Relaxed structures from a DFT study of hexafluoroacetylacetone (enol) adsorbed on Ru(0001), with a full layer of H in fcc hollows

They can include metastable forms and reference structures, such as a clean host or a free molecule. Learned potentials proposed many of the starting structures, and made any amorphous part.

A slab (C5F6H18O2Ru64), relaxed in r2SCAN+rVV10 with the first 32 atoms held:
95
Lattice="10.788 0 0 -5.394 9.3427 0 0 0 28" pbc="T T F"
Ru 0 1.557 5
Ru 2.697 1.557 5
Ru 5.394 1.557 5
Ru 8.091 1.557 5
Ru -1.349 3.893 5
Ru 1.349 3.893 5
Ru 4.045 3.893 5
Ru 6.743 3.893 5
Ru -2.697 6.229 5
Ru 0 6.229 5
Ru 2.697 6.229 5
Ru 5.394 6.229 5
Ru -4.045 8.564 5
Ru -1.349 8.564 5
Ru 1.349 8.564 5
Ru 4.045 8.564 5
Ru 1.349 0.779 7.126
Ru 4.045 0.779 7.126
Ru 6.743 0.779 7.126
Ru 9.44 0.779 7.126
Ru 0 3.114 7.126
Ru 2.697 3.114 7.126
Ru 5.394 3.114 7.126
Ru 8.091 3.114 7.126
Ru -1.349 5.45 7.126
Ru 1.349 5.45 7.126
Ru 4.045 5.45 7.126
Ru 6.743 5.45 7.126
Ru -2.697 7.786 7.126
Ru 0 7.786 7.126
Ru 2.697 7.786 7.126
Ru 5.394 7.786 7.126
Ru 0.005 1.554 9.233
Ru 2.702 1.554 9.233
Ru 5.399 1.554 9.232
Ru 8.096 1.554 9.233
Ru -1.343 3.889 9.231
Ru 1.354 3.89 9.231
Ru 4.051 3.89 9.232
Ru 6.748 3.89 9.232
Ru -2.692 6.226 9.233
Ru 0.004 6.226 9.232
Ru 2.703 6.226 9.231
Ru 5.399 6.226 9.231
Ru -4.04 8.562 9.232
Ru -1.343 8.562 9.232
Ru 1.353 8.561 9.233
Ru 4.051 8.562 9.232
Ru 1.356 0.775 11.339
Ru 4.053 0.773 11.339
Ru 6.75 0.775 11.339
Ru 9.447 0.773 11.339
Ru 0.008 3.109 11.337
Ru 2.705 3.11 11.337
Ru 5.402 3.11 11.338
Ru 8.099 3.109 11.338
Ru -1.341 5.446 11.339
Ru 1.356 5.446 11.334
Ru 4.054 5.447 11.336
Ru 6.75 5.445 11.334
Ru -2.69 7.783 11.337
Ru 0.009 7.783 11.337
Ru 2.706 7.782 11.336
Ru 5.4 7.782 11.336
H -1.338 2.333 12.376
H 1.357 2.331 12.375
H 4.056 2.33 12.374
H 6.754 2.331 12.375
H -2.691 4.665 12.37
H 0.016 4.667 12.368
H 2.708 4.667 12.365
H 5.4 4.663 12.368
H -4.036 7.006 12.361
H -1.341 6.997 12.364
H 1.364 6.997 12.363
H 4.059 6.999 12.374
H -5.383 9.335 12.375
H -2.685 9.339 12.376
H 0.01 9.341 12.376
H 2.706 9.335 12.375
F 6.11 5.98 14.775
F 1.349 4.252 14.908
F 2.383 6.16 14.865
O 0.044 7.445 14.969
H -1.523 7.753 14.959
O -2.473 7.414 15.062
F 7.168 4.127 15.165
C -1.174 5.448 15.241
C -2.361 6.123 15.218
C 0.021 6.223 15.153
H -1.147 4.378 15.37
C 1.361 5.502 15.401
C 7.1 5.426 15.475
F 1.565 5.413 16.727
F 6.79 5.526 16.778

A slab (C5F6H18O2Ru64), relaxed in r2SCAN+rVV10 with the first 32 atoms held:
95
Lattice="10.788 0 0 -5.394 9.3427 0 0 0 28" pbc="T T F"
Ru 0 1.557 5
Ru 2.697 1.557 5
Ru 5.394 1.557 5
Ru 8.091 1.557 5
Ru -1.349 3.893 5
Ru 1.349 3.893 5
Ru 4.045 3.893 5
Ru 6.743 3.893 5
Ru -2.697 6.229 5
Ru 0 6.229 5
Ru 2.697 6.229 5
Ru 5.394 6.229 5
Ru -4.045 8.564 5
Ru -1.349 8.564 5
Ru 1.349 8.564 5
Ru 4.045 8.564 5
Ru 1.349 0.779 7.126
Ru 4.045 0.779 7.126
Ru 6.743 0.779 7.126
Ru 9.44 0.779 7.126
Ru 0 3.114 7.126
Ru 2.697 3.114 7.126
Ru 5.394 3.114 7.126
Ru 8.091 3.114 7.126
Ru -1.349 5.45 7.126
Ru 1.349 5.45 7.126
Ru 4.045 5.45 7.126
Ru 6.743 5.45 7.126
Ru -2.697 7.786 7.126
Ru 0 7.786 7.126
Ru 2.697 7.786 7.126
Ru 5.394 7.786 7.126
Ru 0.005 1.555 9.233
Ru 2.702 1.554 9.233
Ru 5.399 1.555 9.232
Ru 8.096 1.554 9.233
Ru -1.344 3.891 9.232
Ru 1.353 3.89 9.233
Ru 4.051 3.89 9.232
Ru 6.748 3.889 9.232
Ru -2.691 6.226 9.231
Ru 0.005 6.226 9.233
Ru 2.702 6.226 9.231
Ru 5.399 6.225 9.23
Ru -4.04 8.561 9.233
Ru -1.343 8.561 9.233
Ru 1.353 8.561 9.232
Ru 4.05 8.561 9.232
Ru 1.359 0.774 11.335
Ru 4.052 0.775 11.339
Ru 6.75 0.775 11.338
Ru 9.446 0.776 11.335
Ru 0.007 3.109 11.338
Ru 2.705 3.109 11.338
Ru 5.401 3.108 11.334
Ru 8.1 3.109 11.338
Ru -1.341 5.445 11.339
Ru 1.356 5.445 11.338
Ru 4.052 5.445 11.336
Ru 6.751 5.445 11.335
Ru -2.688 7.782 11.338
Ru 0.007 7.782 11.338
Ru 2.704 7.781 11.338
Ru 5.401 7.781 11.337
H -1.336 2.331 12.376
H 1.359 2.338 12.368
H 4.05 2.328 12.375
H 6.759 2.325 12.37
H -2.688 4.664 12.371
H 0.009 4.666 12.374
H 2.709 4.665 12.373
H 5.404 4.678 12.362
H -4.039 6.998 12.363
H -1.337 6.999 12.376
H 1.361 7.002 12.375
H 4.052 7.004 12.371
H -5.381 9.324 12.36
H -2.683 9.339 12.373
H 0.01 9.338 12.374
H 2.702 9.333 12.372
F 0.928 1.093 14.844
F 5.752 3.405 14.789
F 9.752 0.175 14.931
H -3.098 6.457 15.001
O -3.311 8.033 15.009
F 3.952 4.567 15.131
O 7.297 5.526 15.094
C 6.013 5.711 15.236
C -4.536 8.081 15.176
C 5.409 6.935 15.257
C 0.218 0.121 15.408
H 4.34 7.025 15.375
C 5.237 4.425 15.475
F 0.16 0.355 16.731
F 5.284 4.11 16.78

A slab (C5F6H18O2Ru64), relaxed in r2SCAN+rVV10 with the first 32 atoms held:
95
Lattice="10.788 0 0 -5.394 9.3427 0 0 0 28" pbc="T T F"
Ru 0 1.557 5
Ru 2.697 1.557 5
Ru 5.394 1.557 5
Ru 8.091 1.557 5
Ru -1.349 3.893 5
Ru 1.349 3.893 5
Ru 4.045 3.893 5
Ru 6.743 3.893 5
Ru -2.697 6.229 5
Ru 0 6.229 5
Ru 2.697 6.229 5
Ru 5.394 6.229 5
Ru -4.045 8.564 5
Ru -1.349 8.564 5
Ru 1.349 8.564 5
Ru 4.045 8.564 5
Ru 1.349 0.779 7.126
Ru 4.045 0.779 7.126
Ru 6.743 0.779 7.126
Ru 9.44 0.779 7.126
Ru 0 3.114 7.126
Ru 2.697 3.114 7.126
Ru 5.394 3.114 7.126
Ru 8.091 3.114 7.126
Ru -1.349 5.45 7.126
Ru 1.349 5.45 7.126
Ru 4.045 5.45 7.126
Ru 6.743 5.45 7.126
Ru -2.697 7.786 7.126
Ru 0 7.786 7.126
Ru 2.697 7.786 7.126
Ru 5.394 7.786 7.126
Ru 0.005 1.555 9.233
Ru 2.702 1.555 9.233
Ru 5.399 1.555 9.232
Ru 8.097 1.554 9.233
Ru -1.344 3.891 9.232
Ru 1.353 3.89 9.233
Ru 4.051 3.89 9.232
Ru 6.748 3.889 9.232
Ru -2.692 6.226 9.232
Ru 0.005 6.226 9.233
Ru 2.702 6.226 9.231
Ru 5.399 6.225 9.23
Ru -4.04 8.561 9.233
Ru -1.343 8.561 9.233
Ru 1.353 8.562 9.232
Ru 4.05 8.561 9.232
Ru 1.359 0.774 11.335
Ru 4.052 0.775 11.339
Ru 6.75 0.775 11.339
Ru 9.446 0.776 11.335
Ru 0.007 3.109 11.338
Ru 2.705 3.109 11.338
Ru 5.401 3.108 11.334
Ru 8.099 3.109 11.338
Ru -1.341 5.445 11.339
Ru 1.356 5.446 11.338
Ru 4.052 5.445 11.336
Ru 6.751 5.445 11.335
Ru -2.687 7.782 11.338
Ru 0.007 7.781 11.338
Ru 2.704 7.781 11.338
Ru 5.401 7.781 11.337
H -1.336 2.33 12.376
H 1.359 2.338 12.369
H 4.049 2.327 12.374
H 6.759 2.325 12.37
H -2.687 4.665 12.37
H 0.009 4.666 12.374
H 2.709 4.666 12.372
H 5.404 4.677 12.362
H -1.336 6.998 12.376
H 1.361 7.002 12.375
H 4.053 7.005 12.371
H 6.747 6.996 12.362
H -5.381 9.324 12.36
H -2.683 9.339 12.374
H 0.01 9.338 12.374
H 2.703 9.334 12.373
F 1.043 1.001 14.837
F 5.598 3.339 14.789
F 9.832 0.162 14.942
H -3.139 6.317 14.984
O -3.29 7.898 14.998
F 3.843 4.569 15.131
O 7.221 5.401 15.079
C 5.946 5.635 15.231
C -4.511 7.994 15.173
C 5.389 6.882 15.26
C 0.299 0.058 15.409
H 4.326 7.013 15.384
C 5.122 4.38 15.474
F 0.262 0.297 16.732
F 5.16 4.066 16.779

A slab (C5F6H18O2Ru64), relaxed in r2SCAN+rVV10 with the first 32 atoms held:
95
Lattice="10.788 0 0 -5.394 9.3427 0 0 0 28" pbc="T T F"
Ru 0 1.557 5
Ru 2.697 1.557 5
Ru 5.394 1.557 5
Ru 8.091 1.557 5
Ru -1.349 3.893 5
Ru 1.349 3.893 5
Ru 4.045 3.893 5
Ru 6.743 3.893 5
Ru -2.697 6.229 5
Ru 0 6.229 5
Ru 2.697 6.229 5
Ru 5.394 6.229 5
Ru -4.045 8.564 5
Ru -1.349 8.564 5
Ru 1.349 8.564 5
Ru 4.045 8.564 5
Ru 1.349 0.779 7.126
Ru 4.045 0.779 7.126
Ru 6.743 0.779 7.126
Ru 9.44 0.779 7.126
Ru 0 3.114 7.126
Ru 2.697 3.114 7.126
Ru 5.394 3.114 7.126
Ru 8.091 3.114 7.126
Ru -1.349 5.45 7.126
Ru 1.349 5.45 7.126
Ru 4.045 5.45 7.126
Ru 6.743 5.45 7.126
Ru -2.697 7.786 7.126
Ru 0 7.786 7.126
Ru 2.697 7.786 7.126
Ru 5.394 7.786 7.126
Ru 0.006 1.555 9.232
Ru 2.702 1.554 9.233
Ru 5.399 1.554 9.233
Ru 8.096 1.554 9.233
Ru -1.344 3.89 9.233
Ru 1.354 3.89 9.231
Ru 4.05 3.89 9.231
Ru 6.748 3.89 9.232
Ru -2.692 6.226 9.233
Ru 0.005 6.226 9.233
Ru 2.702 6.225 9.231
Ru 5.399 6.226 9.232
Ru -4.04 8.561 9.233
Ru -1.343 8.562 9.232
Ru 1.353 8.561 9.23
Ru 4.051 8.562 9.232
Ru 1.356 0.774 11.338
Ru 4.053 0.774 11.339
Ru 6.748 0.775 11.338
Ru 9.449 0.773 11.336
Ru 0.009 3.111 11.337
Ru 2.705 3.111 11.338
Ru 5.4 3.111 11.333
Ru 8.1 3.112 11.337
Ru -1.342 5.445 11.338
Ru 1.357 5.445 11.337
Ru 4.053 5.444 11.336
Ru 6.75 5.446 11.338
Ru -2.69 7.782 11.338
Ru 0.008 7.782 11.338
Ru 2.704 7.781 11.335
Ru 5.404 7.783 11.335
H -1.334 2.332 12.368
H 1.357 2.331 12.374
H 4.046 2.327 12.368
H 6.755 2.324 12.363
H -2.69 4.667 12.377
H 0.011 4.665 12.374
H 2.71 4.667 12.377
H 5.404 4.678 12.369
H -4.032 6.999 12.374
H -1.336 7.003 12.374
H 1.356 7.002 12.372
H 4.051 6.998 12.356
H -5.38 9.338 12.372
H -2.687 9.337 12.376
H 0.011 9.335 12.376
H 2.71 9.333 12.364
F 5.408 3.23 14.757
F 2.934 7.042 14.901
F 5.027 7.617 14.889
O 9.729 0.843 15.017
H 8.867 2.186 15.003
O 7.964 2.639 15.095
C 8.829 0.015 15.195
F 4.798 1.189 15.173
C 7.109 1.665 15.248
C 7.443 0.341 15.283
C 3.84 7.888 15.42
H 1.294 8.924 15.406
C 5.684 2.143 15.48
F 3.904 7.652 16.742
F 5.524 2.459 16.775

A slab (C5F6H18O2Ru64), relaxed in rev-vdW-DF2 with the first 32 atoms held:
95
Lattice="10.8452 0 0 -5.4226 9.3922 0 0 0 28.1484" pbc="T T F"
Ru 0 1.565 5.027
Ru 2.711 1.565 5.027
Ru 5.423 1.565 5.027
Ru 8.134 1.565 5.027
Ru -1.356 3.914 5.027
Ru 1.356 3.914 5.027
Ru 4.066 3.914 5.027
Ru 6.779 3.914 5.027
Ru -2.711 6.262 5.027
Ru 0 6.262 5.027
Ru 2.711 6.262 5.027
Ru 5.423 6.262 5.027
Ru -4.066 8.609 5.027
Ru -1.356 8.609 5.027
Ru 1.356 8.609 5.027
Ru 4.066 8.609 5.027
Ru 1.356 0.783 7.164
Ru 4.066 0.783 7.164
Ru 6.779 0.783 7.164
Ru 9.49 0.783 7.164
Ru 0 3.131 7.164
Ru 2.711 3.131 7.164
Ru 5.423 3.131 7.164
Ru 8.134 3.131 7.164
Ru -1.356 5.479 7.164
Ru 1.356 5.479 7.164
Ru 4.066 5.479 7.164
Ru 6.779 5.479 7.164
Ru -2.711 7.827 7.164
Ru 0 7.827 7.164
Ru 2.711 7.827 7.164
Ru 5.423 7.827 7.164
Ru 0.005 1.562 9.282
Ru 2.716 1.563 9.281
Ru 5.428 1.562 9.281
Ru 8.139 1.563 9.281
Ru -1.351 3.91 9.28
Ru 1.361 3.91 9.28
Ru 4.072 3.91 9.281
Ru 6.783 3.91 9.28
Ru -2.706 6.259 9.281
Ru 0.004 6.259 9.28
Ru 2.716 6.259 9.28
Ru 5.427 6.259 9.279
Ru -4.062 8.607 9.28
Ru -1.351 8.607 9.28
Ru 1.36 8.607 9.281
Ru 4.072 8.607 9.28
Ru 1.362 0.779 11.397
Ru 4.074 0.778 11.398
Ru 6.785 0.779 11.397
Ru 9.496 0.778 11.397
Ru 0.007 3.127 11.396
Ru 2.718 3.127 11.396
Ru 5.429 3.127 11.396
Ru 8.14 3.126 11.396
Ru -1.349 5.475 11.398
Ru 1.362 5.475 11.393
Ru 4.073 5.476 11.395
Ru 6.785 5.475 11.392
Ru -2.705 7.824 11.395
Ru 0.007 7.825 11.394
Ru 2.72 7.824 11.394
Ru 5.427 7.824 11.395
H -1.346 2.345 12.442
H 1.363 2.345 12.443
H 4.076 2.343 12.442
H 6.788 2.344 12.443
H -2.704 4.691 12.44
H 0.01 4.691 12.44
H 2.723 4.693 12.438
H 5.428 4.689 12.435
H -4.059 7.042 12.432
H -1.349 7.036 12.434
H 1.364 7.037 12.431
H 4.078 7.036 12.442
H -5.413 9.386 12.442
H -2.701 9.387 12.443
H 0.01 9.39 12.443
H 2.719 9.386 12.443
F 6.06 5.885 14.922
F 1.419 4.788 15.069
F 2.257 6.81 15.083
O -0.218 7.84 15.139
H -1.792 7.988 15.114
O -2.723 7.558 15.213
C -0.117 6.614 15.343
F 7.307 4.15 15.389
C -1.233 5.726 15.44
C -2.489 6.28 15.398
H -1.099 4.658 15.592
C 1.296 6.031 15.596
C 7.099 5.456 15.66
F 1.497 5.931 16.934
F 6.754 5.561 16.966

A slab (C5F6H18O2Ru64), relaxed in vdW-DF2 with the first 32 atoms held:
95
Lattice="11.1785 0 0 -5.5893 9.6809 0 0 0 29.0136" pbc="T T F"
Ru 0 1.613 5.181
Ru 2.795 1.613 5.181
Ru 5.589 1.613 5.181
Ru 8.384 1.613 5.181
Ru -1.398 4.034 5.181
Ru 1.398 4.034 5.181
Ru 4.191 4.034 5.181
Ru 6.987 4.034 5.181
Ru -2.795 6.455 5.181
Ru 0 6.455 5.181
Ru 2.795 6.455 5.181
Ru 5.589 6.455 5.181
Ru -4.191 8.874 5.181
Ru -1.398 8.874 5.181
Ru 1.398 8.874 5.181
Ru 4.191 8.874 5.181
Ru 1.398 0.807 7.384
Ru 4.191 0.807 7.384
Ru 6.987 0.807 7.384
Ru 9.782 0.807 7.384
Ru 0 3.227 7.384
Ru 2.795 3.227 7.384
Ru 5.589 3.227 7.384
Ru 8.384 3.227 7.384
Ru -1.398 5.647 7.384
Ru 1.398 5.647 7.384
Ru 4.191 5.647 7.384
Ru 6.987 5.647 7.384
Ru -2.795 8.068 7.384
Ru 0 8.068 7.384
Ru 2.795 8.068 7.384
Ru 5.589 8.068 7.384
Ru 0.006 1.61 9.567
Ru 2.8 1.61 9.566
Ru 5.595 1.61 9.566
Ru 8.389 1.611 9.567
Ru -1.392 4.03 9.565
Ru 1.403 4.03 9.564
Ru 4.198 4.03 9.566
Ru 6.992 4.03 9.566
Ru -2.789 6.451 9.566
Ru 0.005 6.451 9.564
Ru 2.801 6.451 9.565
Ru 5.595 6.451 9.565
Ru -4.186 8.872 9.566
Ru -1.392 8.872 9.565
Ru 1.403 8.872 9.567
Ru 4.197 8.872 9.566
Ru 1.404 0.804 11.749
Ru 4.199 0.802 11.749
Ru 6.993 0.803 11.749
Ru 9.787 0.802 11.749
Ru 0.007 3.223 11.748
Ru 2.801 3.223 11.746
Ru 5.596 3.224 11.748
Ru 8.39 3.223 11.748
Ru -1.39 5.643 11.747
Ru 1.404 5.644 11.742
Ru 4.2 5.644 11.746
Ru 6.992 5.644 11.741
Ru -2.789 8.066 11.746
Ru 0.007 8.066 11.744
Ru 2.804 8.065 11.745
Ru 5.594 8.064 11.748
H -1.39 2.418 12.771
H 1.402 2.419 12.771
H 4.198 2.416 12.77
H 6.994 2.42 12.772
H -2.782 4.838 12.767
H 0.007 4.838 12.77
H 2.803 4.839 12.761
H 5.589 4.834 12.767
H -4.186 7.265 12.761
H -1.393 7.252 12.764
H 1.404 7.252 12.759
H 4.202 7.255 12.771
H -5.583 9.676 12.77
H -2.786 9.677 12.773
H 0.006 9.679 12.77
H 2.8 9.677 12.771
F 6.799 5.847 15.285
F 1.825 5.024 15.443
F 2.66 7.072 15.485
O 0.151 8.074 15.561
H -1.614 8.211 15.553
O -2.462 7.694 15.666
C 0.265 6.857 15.781
F 8.139 4.205 15.915
C -0.843 5.939 15.908
C -2.123 6.419 15.861
C 1.697 6.274 16.003
H -0.667 4.887 16.066
C 7.838 5.525 16.107
F 7.406 5.672 17.402
F 1.926 6.143 17.353
